Relaxed structures from a DFT study of one Ag atom on free-standing monolayer InSe with one Se vacancy in the upper face

They can include metastable forms and reference structures, such as a clean host or a free molecule. Learned potentials proposed many of the starting structures, and made any amorphous part.

A slab (2 In and 2 Se atoms), relaxed in r2SCAN+rVV10:
4
Lattice="4.0074 0 0 -2.0037 3.4705 0 0 0 19" pbc="T T F"
Se 2.004 1.157 6.833
In 0 2.314 8.108
In 0 2.314 10.892
Se 2.004 1.157 12.167

A slab (1 Ag, 32 In and 31 Se atoms, net moment 1 μB), relaxed in r2SCAN+rVV10:
64
Lattice="16.0297 0 0 -8.0149 13.8821 0 0 0 19" pbc="T T F"
Se 1.979 3.496 6.747
Se 5.997 10.376 6.741
Se 10.027 10.375 6.74
Se 8.015 0.012 6.812
Se 10.028 3.449 6.79
Se -1.979 3.489 6.755
Se 6.001 3.45 6.791
Se -3.995 6.924 6.776
Se 3.992 6.928 6.776
Se 8.013 6.907 6.772
Se -0.002 6.964 6.791
Se -2.011 10.424 6.78
Se 2.006 10.424 6.781
Se 8.02 13.802 6.759
Se -4.01 13.875 6.774
Se 4.013 13.873 6.782
In 1.977 1.163 7.994
In 14.063 1.153 7.996
In 3.99 4.613 8.045
In 12.038 4.61 8.047
In 6.009 8.078 8.034
In 10.019 8.077 8.034
In -4.036 11.557 8.044
In 4.031 11.553 8.05
In 5.991 1.143 8.08
In 10.038 1.143 8.082
In 0.001 4.649 8.066
In 8.015 4.6 8.057
In -2.013 8.113 8.057
In 2.008 8.114 8.058
In 8.013 11.479 8.069
In -0.002 11.568 8.06
In 1.792 1.314 10.775
In 14.238 1.293 10.777
In 4 4.632 10.832
In 8.015 4.579 10.843
In 12.029 4.627 10.835
In 6.007 8.046 10.818
In 10.018 8.049 10.819
In 2.018 8.149 10.845
In -2.026 8.151 10.843
In -4.079 11.582 10.83
In -0.005 11.586 10.842
In 4.066 11.577 10.836
In 5.94 1.142 10.87
In 10.084 1.141 10.871
In 0 4.724 10.863
In 8 11.475 10.882
Se 3.807 0.044 12.054
Se 8.012 0.019 12.111
Se 12.215 0.041 12.057
Se 5.988 3.461 12.125
Se 10.04 3.46 12.128
Se -3.999 6.933 12.113
Se 3.994 6.935 12.114
Se 8.013 6.899 12.1
Se -0.005 7.034 12.127
Se 5.976 10.314 12.146
Se 10.037 10.324 12.139
Se -2.04 10.473 12.108
Se 2.025 10.47 12.112
Se -1.986 3.543 12.152
Se 1.989 3.558 12.159
Ag 8.024 13.783 12.26

A slab (1 Ag, 32 In and 31 Se atoms, net moment 1 μB), relaxed in r2SCAN+rVV10:
64
Lattice="16.0297 0 0 -8.0149 13.8821 0 0 0 19" pbc="T T F"
Se 0.002 0.078 6.109
Se 2.024 3.505 6.182
Se 14.004 3.502 6.187
Se -0.001 6.944 6.249
Se 8.013 6.953 6.241
Se -3.973 13.861 6.23
Se 3.975 13.862 6.238
Se 6.018 3.476 6.286
Se 10.009 3.475 6.286
Se -4.005 6.945 6.255
Se 4.003 6.946 6.254
Se -2.004 10.407 6.283
Se 2.003 10.407 6.285
Se -6.024 10.473 6.281
Se 6.022 10.474 6.285
Se 0.001 13.872 6.297
In 5.998 1.148 7.542
In 10.031 1.149 7.545
In 2.003 1.174 7.47
In 14.035 1.171 7.475
In 0 4.6 7.472
In 3.985 4.625 7.527
In 12.042 4.625 7.529
In 8.014 4.656 7.533
In -1.998 8.089 7.537
In 1.995 8.088 7.538
In 6.006 8.14 7.477
In 10.021 8.14 7.475
In -4.004 11.582 7.551
In -0.001 11.554 7.562
In 4.002 11.581 7.556
In 8.016 11.725 7.562
In 10.048 8.162 10.25
In 1.916 0.863 10.292
In 14.107 0.856 10.295
In 6.008 1.146 10.328
In 10.016 1.146 10.33
In -0.001 4.497 10.257
In 3.962 4.553 10.316
In 8.015 4.581 10.328
In 12.063 4.553 10.318
In -1.986 8.043 10.323
In 1.98 8.042 10.324
In 5.975 8.157 10.251
In 8.002 12.394 10.294
In -0.004 11.531 10.354
In -3.915 11.589 10.354
In 3.907 11.587 10.359
Se 6.122 10.549 11.444
Se 9.895 10.559 11.438
Se 1.965 3.272 11.517
Se 14.064 3.267 11.516
Se 8.013 7.004 11.546
Se 6.004 3.467 11.61
Se 10.022 3.467 11.614
Se -0.004 6.815 11.569
Se 4.024 6.916 11.566
Se 11.999 6.919 11.564
Se -1.985 10.34 11.643
Se 1.975 10.339 11.645
Se -0.003 13.862 11.603
Se -3.963 13.871 11.652
Se 3.957 13.87 11.655
Ag 8.014 9.369 12.891

A slab (1 Ag, 32 In and 31 Se atoms, net moment 1 μB), relaxed in r2SCAN+rVV10:
64
Lattice="16.0297 0 0 -8.0149 13.8821 0 0 0 19" pbc="T T F"
Se -7.948 13.854 6.538
Se 2.014 3.542 6.617
Se -3.921 13.848 6.581
Se -1.982 3.491 6.652
Se 6.036 3.469 6.706
Se 8.019 6.926 6.726
Se 12.013 6.923 6.742
Se -0.007 6.959 6.693
Se 4.009 6.965 6.698
Se -1.996 10.405 6.701
Se 10.011 10.384 6.684
Se 8.073 0.002 6.8
Se 10.037 3.422 6.769
Se 2.015 10.433 6.773
Se 5.967 10.441 6.794
Se 4.04 13.864 6.807
In 2.073 1.169 7.783
In 14.143 1.16 7.909
In 4.017 4.636 7.946
In -4.015 11.574 7.929
In 8.041 11.615 7.944
In 6.004 1.148 7.974
In 0.008 4.636 7.958
In 8.032 4.611 8.01
In 12.06 4.594 7.995
In -2.005 8.1 7.987
In 1.994 8.092 7.987
In 6.014 8.094 7.981
In 10.013 8.097 8.004
In -0.016 11.55 8.031
In 10.072 1.141 8.107
In 3.982 11.578 8.13
In 14.955 1.21 10.57
In 1.883 1.297 10.598
In 4.031 4.643 10.732
In -4.106 11.598 10.716
In 7.933 11.689 10.749
In 5.909 1.151 10.758
In 12.081 4.531 10.78
In 8.046 4.593 10.797
In -0.001 4.661 10.757
In 5.998 8.031 10.76
In -2.051 8.109 10.772
In 1.947 8.052 10.769
In 9.981 8.102 10.791
In -0.09 11.546 10.815
In 10.063 1.111 10.901
In 3.822 11.539 10.923
Se 3.789 0.049 11.954
Se 7.91 0 12.042
Se -1.914 3.324 11.993
Se 2.031 3.522 12.019
Se 6.001 3.462 12.034
Se 3.979 6.933 12.048
Se 12 6.893 12.021
Se -2.142 10.429 12.046
Se 9.914 10.474 12.018
Se 10.051 3.466 12.099
Se -0.064 6.936 12.063
Se 7.999 6.918 12.07
Se 1.841 10.297 12.119
Se 5.945 10.345 12.072
Ag 6.207 13.165 12.216
Se 3.691 13.671 12.462

A slab (1 Ag, 32 In and 31 Se atoms, net moment 1 μB), relaxed in r2SCAN+rVV10:
64
Lattice="16.0297 0 0 -8.0149 13.8821 0 0 0 19" pbc="T T F"
Ag 6.003 12.747 6.117
Se 2.001 3.523 7.374
Se 6.031 3.475 7.438
Se 8.033 6.934 7.448
Se 3.994 6.956 7.443
Se -2.007 10.408 7.436
Se 10.013 10.391 7.418
Se -7.979 13.839 7.411
Se -3.966 13.874 7.358
Se -1.972 3.417 7.512
Se 10.054 3.462 7.464
Se -0.01 6.945 7.457
Se 12.025 6.906 7.497
Se 2.013 10.427 7.476
Se 5.985 10.433 7.525
Se 0.023 13.88 7.463
Se 4.076 13.859 7.629
In 6.001 1.149 8.703
In 2.105 1.217 8.696
In 4.003 4.62 8.691
In 8.037 4.616 8.726
In 6.017 8.029 8.734
In -2.006 8.106 8.739
In 1.984 8.101 8.739
In 10.029 8.109 8.744
In -4.021 11.582 8.682
In -0.018 11.558 8.737
In 9.979 1.187 8.784
In 0.027 4.632 8.751
In 12.062 4.592 8.782
In 8.077 11.549 8.832
In 14.166 1.155 8.907
In 3.961 11.512 8.888
In 1.654 1.211 11.527
In 5.932 1.163 11.495
In -0.001 4.636 11.547
In 4.003 4.62 11.478
In 8.049 4.609 11.514
In -2.042 8.131 11.522
In 1.964 8.109 11.53
In 6.011 8.111 11.527
In 9.979 8.167 11.534
In -4.116 11.627 11.469
In -0.059 11.571 11.524
In 10.113 1.129 11.579
In 12.1 4.543 11.571
In 7.796 11.866 11.642
In 14.607 0.825 11.663
In 3.966 11.544 11.669
Se 3.819 0.074 12.691
Se 9.88 10.54 12.747
Se 7.989 0.021 12.752
Se 12.184 0.017 12.785
Se -1.909 3.313 12.778
Se 2.024 3.526 12.811
Se 6.012 3.477 12.759
Se 10.041 3.454 12.819
Se 3.991 6.939 12.754
Se 8.009 6.93 12.781
Se 11.996 6.933 12.766
Se -0.045 6.966 12.8
Se -2.111 10.465 12.767
Se 1.909 10.402 12.85
Se 5.967 10.354 12.883

A slab (1 Ag, 32 In and 31 Se atoms, net moment 1 μB), relaxed in r2SCAN+rVV10:
64
Lattice="16.0297 0 0 -8.0149 13.8821 0 0 0 19" pbc="T T F"
Ag 8.003 11.535 6.077
Se 1.998 3.512 7.402
Se -3.96 13.879 7.389
Se 8.045 0.006 7.49
Se -1.973 3.418 7.525
Se 6.027 3.469 7.467
Se 10.049 3.452 7.491
Se -0.009 6.942 7.478
Se 8.023 6.914 7.476
Se 12.022 6.908 7.512
Se 4.01 6.953 7.477
Se -2.014 10.409 7.45
Se 2.006 10.415 7.467
Se 9.99 10.394 7.54
Se -7.969 13.805 7.471
Se 4.042 13.873 7.513
Se 6.034 10.419 7.569
In 2.078 1.19 8.7
In 6.018 1.151 8.738
In 3.998 4.616 8.72
In -3.982 11.613 8.728
In -0.009 11.562 8.739
In 10.047 1.148 8.787
In 14.074 1.1 8.843
In 0.022 4.626 8.769
In 8.036 4.592 8.759
In 12.057 4.584 8.791
In 6.028 8.046 8.772
In 10.012 8.042 8.789
In -2.005 8.105 8.755
In 1.992 8.104 8.751
In 3.965 11.583 8.803
In 8.032 11.569 9.081
In 1.655 1.239 11.513
In 5.929 1.157 11.529
In 3.997 4.616 11.507
In 8.045 4.596 11.548
In -2.039 8.136 11.539
In 1.977 8.119 11.539
In -4.117 11.623 11.518
In -0.051 11.58 11.525
In 14.597 0.902 11.621
In 10.114 1.133 11.575
In 12.084 4.551 11.579
In 0.003 4.659 11.563
In 6.014 8.096 11.559
In 9.974 8.151 11.582
In 3.995 11.558 11.599
In 7.805 11.923 11.894
Se 3.793 0.079 12.713
Se 7.996 0.019 12.772
Se 12.217 0.019 12.756
Se -1.917 3.344 12.787
Se 10.044 3.448 12.844
Se 2.01 3.525 12.839
Se 6.004 3.47 12.792
Se 3.985 6.932 12.782
Se 8.006 6.915 12.825
Se 12.005 6.932 12.791
Se -0.037 6.987 12.818
Se 1.942 10.431 12.82
Se -2.095 10.47 12.784
Se 9.917 10.503 12.818
Se 5.913 10.336 12.923

A slab (1 Ag, 32 In and 31 Se atoms, net moment 1 μB), relaxed in r2SCAN+rVV10:
64
Lattice="16.0297 0 0 -8.0149 13.8821 0 0 0 19" pbc="T T F"
Ag 6.036 12.74 6.137
Se 2.019 3.55 7.321
Se -3.932 13.857 7.321
Se 0.04 0.026 7.407
Se 6.041 3.489 7.428
Se -0.007 6.948 7.441
Se 4.015 6.979 7.444
Se -2.002 10.404 7.442
Se 0.035 13.871 7.443
Se 14.035 3.436 7.476
Se 10.046 3.477 7.459
Se 12.006 6.934 7.508
Se 8.033 6.965 7.459
Se 2.025 10.425 7.481
Se 9.993 10.44 7.477
Se 6.023 10.477 7.61
Se 4.068 13.861 7.608
In 6.015 1.153 8.674
In 2.168 1.252 8.664
In 0.03 4.621 8.7
In 4.005 4.635 8.675
In 8.035 4.641 8.723
In -1.998 8.102 8.738
In 1.988 8.096 8.735
In -3.997 11.6 8.702
In -0.01 11.557 8.735
In 9.979 1.194 8.763
In 12.056 4.609 8.771
In 6.022 8.047 8.764
In 10.018 8.139 8.772
In 14.145 1.187 8.887
In 3.949 11.537 8.908
In 8.1 11.661 8.887
In 1.77 1.013 11.501
In 5.971 1.162 11.463
In 0.006 4.55 11.492
In 3.99 4.59 11.464
In 8.042 4.646 11.511
In -2.027 8.084 11.52
In 1.955 8.061 11.525
In -0.056 11.545 11.525
In -4.068 11.613 11.494
In 10.048 1.136 11.556
In 12.088 4.533 11.562
In 6.007 8.139 11.558
In 9.968 8.207 11.563
In 14.331 0.76 11.673
In 3.929 11.525 11.689
In 7.83 12.049 11.67
Se 3.959 0.041 12.739
Se 2.012 3.4 12.734
Se 6.019 3.476 12.737
Se 7.98 -0.001 12.753
Se 14.115 3.256 12.755
Se 10.022 3.459 12.806
Se -0.042 6.871 12.776
Se 3.989 6.912 12.753
Se 11.989 6.924 12.762
Se 8.006 6.954 12.807
Se -2.083 10.408 12.777
Se 9.877 10.601 12.755
Se 1.89 10.346 12.858
Se 6.001 10.424 12.858
Se 4.001 13.868 12.863

A slab (1 Ag, 32 In and 31 Se atoms, net moment 1 μB), relaxed in r2SCAN+rVV10:
64
Lattice="16.0297 0 0 -8.0149 13.8821 0 0 0 19" pbc="T T F"
Se -5.929 10.334 6.73
Se -7.913 13.767 6.678
Se 5.948 10.341 6.796
Se 3.985 13.808 6.812
Se 4.018 0.027 6.885
Se 1.954 3.482 6.908
Se 6.004 3.464 6.908
Se 10.051 3.469 6.944
Se -3.985 6.933 6.92
Se 3.96 6.903 6.9
Se 8.024 6.902 6.9
Se -0.028 6.958 6.918
Se -1.992 10.429 6.895
Se 1.978 10.4 6.873
Se 8.056 0.037 6.967
Se 14.023 3.439 7.183
In 8.056 11.436 7.973
In 14.121 0.741 8.099
In 5.991 8.06 8.125
In 10.023 8.111 8.143
In -4.036 11.572 8.109
In 1.955 1.129 8.15
In 6.005 1.159 8.202
In 10.11 1.151 8.214
In 3.984 4.593 8.181
In 8.011 4.597 8.194
In -2.011 8.133 8.203
In 1.986 8.11 8.179
In 3.997 11.515 8.152
In 0.008 11.575 8.181
In 0.077 4.71 8.287
In 11.943 4.696 8.301
Ag 14.065 2.769 9.847
In 7.845 11.556 10.774
In 5.978 8.034 10.907
In 9.951 8.206 10.935
In -4.114 11.653 10.893
In 14.765 0.354 11.01
In 1.651 1.218 10.973
In 5.957 1.182 10.988
In 10.229 1.174 11.006
In 3.973 4.602 10.969
In 8.02 4.591 10.982
In -2.04 8.217 10.994
In 1.994 8.179 10.969
In -0.01 11.627 10.961
In 4.015 11.58 10.954
In 0.034 4.819 11.101
In 11.964 4.787 11.108
Se 3.804 0.086 12.143
Se 12.31 0 12.203
Se 8.076 0.074 12.185
Se 3.966 6.934 12.216
Se 8.005 6.939 12.199
Se 5.984 10.327 12.19
Se 1.995 10.485 12.25
Se -2.086 10.559 12.21
Se 9.867 10.563 12.16
Se 1.97 3.501 12.301
Se 5.988 3.487 12.267
Se 10.024 3.472 12.308
Se -2.005 3.611 12.273
Se -4.076 7.136 12.295
Se -0.02 7.137 12.322

A slab (1 Ag, 32 In and 31 Se atoms, net moment 1 μB), relaxed in r2SCAN+rVV10:
64
Lattice="16.0297 0 0 -8.0149 13.8821 0 0 0 19" pbc="T T F"
Se 5.919 10.348 6.698
Se -5.954 10.379 6.742
Se 3.925 13.842 6.725
Se -1.993 3.505 6.784
Se 1.969 3.473 6.848
Se -3.995 6.933 6.824
Se 3.978 6.9 6.841
Se 8.007 6.936 6.85
Se -4.009 13.851 6.833
Se 7.978 0 6.85
Se 5.984 3.454 6.877
Se 10.017 3.461 6.858
Se -0.006 6.92 6.879
Se -2.018 10.414 6.872
Se 1.986 10.403 6.852
Se 7.918 13.797 7.103
In 5.986 1.136 8.145
In 10.014 1.124 8.101
In 2.049 1.169 8.102
In 3.977 4.612 8.143
In 8.007 4.621 8.118
In 12.04 4.627 8.101
In -2.012 8.093 8.128
In 2 8.093 8.125
In 5.975 8.103 8.082
In 10.035 8.105 8.084
In 7.978 11.233 8.14
In -4.048 11.547 8.133
In -0.007 11.568 8.126
In 4.025 11.571 8.065
In 13.773 1.248 8.155
In -0.032 4.604 8.156
Ag 0.044 0.031 9.896
In 6.008 1.148 10.937
In 10.064 1.15 10.894
In 4.004 4.648 10.934
In 8.011 4.623 10.899
In 12.028 4.65 10.891
In -2.003 8.114 10.912
In 2.028 8.127 10.905
In 6.021 8.135 10.874
In 10.033 8.101 10.874
In -4.032 11.568 10.931
In 0.024 11.586 10.904
In 4.089 11.615 10.866
In 2.11 1.269 10.981
In 14.032 1.318 11.008
In -0.012 4.644 10.953
In 8.113 11.483 10.988
Se 8.017 6.952 12.141
Se 2.065 10.459 12.143
Se 8.038 0.015 12.184
Se 12.072 0.018 12.209
Se 6.008 3.473 12.192
Se 10.029 3.472 12.156
Se -4.006 6.953 12.179
Se 0.019 6.982 12.186
Se 4.027 6.966 12.184
Se -1.988 10.436 12.175
Se 6.03 10.42 12.211
Se 1.998 3.521 12.285
Se -2.028 3.589 12.302
Se -5.943 10.34 12.28
Se -4.017 13.873 12.26

A slab (1 Ag, 32 In and 31 Se atoms, net moment 1 μB), relaxed in r2SCAN+rVV10:
64
Lattice="16.0297 0 0 -8.0149 13.8821 0 0 0 19" pbc="T T F"
Se 16.011 0.006 6.649
Se -5.963 10.334 6.782
Se -3.929 13.879 6.799
Se 5.972 10.387 6.944
Se 8.046 0.012 6.999
Se -1.979 3.441 7.012
Se 2 3.507 6.955
Se 6.033 3.466 6.967
Se 10.049 3.45 6.974
Se 0.004 6.936 6.963
Se 4.001 6.94 6.967
Se 8.028 6.918 6.966
Se 12.03 6.903 6.998
Se -1.985 10.399 6.981
Se 2.008 10.408 6.961
Se 4.043 13.873 7.008
In 1.98 1.117 8.032
In 8.038 11.59 8.023
In -4.028 11.573 8.111
In 5.991 1.138 8.224
In 14.159 1.076 8.234
In 4.029 4.622 8.231
In 8.048 4.604 8.246
In -1.998 8.073 8.244
In 1.997 8.101 8.246
In 6.024 8.076 8.225
In 10.025 8.121 8.217
In 0.023 11.574 8.243
In 10.063 1.154 8.28
In -0.005 4.638 8.275
In 12.045 4.587 8.28
In 3.998 11.564 8.268
Ag -6.098 12.761 9.658
In 14.508 0.904 11.042
In 5.922 1.155 11.019
In 4.032 4.632 11.007
In 8.058 4.597 11.033
In -2.027 8.09 11.022
In 1.983 8.114 11.036
In 6.02 8.069 11.001
In 9.977 8.168 11.013
In -0.002 11.595 11.02
In 10.106 1.149 11.067
In 12.068 4.562 11.065
In -0.016 4.667 11.061
In -4.043 11.584 11.094
In 3.976 11.567 11.054
In 1.562 1.223 11.153
In 7.752 11.905 11.172
Se 12.2 0.013 12.25
Se 7.994 0.027 12.27
Se 3.829 0.075 12.271
Se 14.096 3.335 12.261
Se 2.021 3.548 12.319
Se 6.02 3.468 12.291
Se 4.001 6.945 12.282
Se 8.022 6.929 12.285
Se 11.989 6.948 12.27
Se -0.027 6.982 12.334
Se -2.041 10.436 12.276
Se 1.963 10.424 12.329
Se 5.953 10.352 12.316
Se 9.875 10.507 12.282
Se 10.045 3.454 12.351

A slab (32 In and 31 Se atoms), relaxed in r2SCAN+rVV10:
63
Lattice="16.0297 0 0 -8.0149 13.8821 0 0 0 19" pbc="T T F"
Se -0.002 0.001 6.709
Se 4.008 -0.001 6.919
Se 12.017 -0.001 6.919
Se -2.005 3.478 6.92
Se 2.001 3.477 6.921
Se 6.012 3.475 6.947
Se 10.014 3.475 6.946
Se 8.013 6.939 6.946
Se -0.002 6.953 6.911
Se -6.008 10.411 6.92
Se -1.998 10.409 6.911
Se 1.994 10.409 6.911
Se 6.005 10.411 6.92
Se 8.013 0.008 6.961
Se 4.01 6.94 6.959
Se 12.016 6.94 6.959
In 1.934 1.12 8.123
In 14.092 1.12 8.122
In 8.013 11.646 8.126
In 5.993 1.16 8.217
In 10.033 1.16 8.217
In -0.002 4.643 8.187
In 3.998 4.617 8.218
In 8.013 4.629 8.229
In 12.027 4.617 8.218
In -1.996 8.106 8.204
In 1.992 8.106 8.204
In 6.017 8.112 8.217
In 10.009 8.112 8.217
In -3.999 11.564 8.186
In -0.002 11.56 8.204
In 3.995 11.564 8.186
In 1.694 0.985 10.935
In 14.331 0.986 10.934
In 8.013 11.914 10.94
In 5.952 1.16 11.003
In 10.074 1.16 11.003
In -0.002 4.628 10.969
In 3.978 4.581 11.004
In 8.013 4.628 11.019
In 12.047 4.581 11.004
In -1.999 8.105 10.992
In 1.995 8.104 10.992
In 6.038 8.145 11.003
In 9.988 8.145 11.003
In -4.011 11.573 10.968
In -0.002 11.563 10.992
In 4.007 11.573 10.967
Se 3.855 0.018 12.198
Se 8.013 0.01 12.24
Se 12.171 0.018 12.197
Se 1.941 3.338 12.199
Se 14.085 3.338 12.199
Se 4.01 6.94 12.243
Se 12.015 6.94 12.243
Se 6.093 10.53 12.199
Se 9.933 10.53 12.199
Se 5.998 3.466 12.291
Se 10.028 3.466 12.291
Se -0.002 6.93 12.272
Se 8.013 6.954 12.291
Se -2.018 10.422 12.271
Se 2.014 10.422 12.271
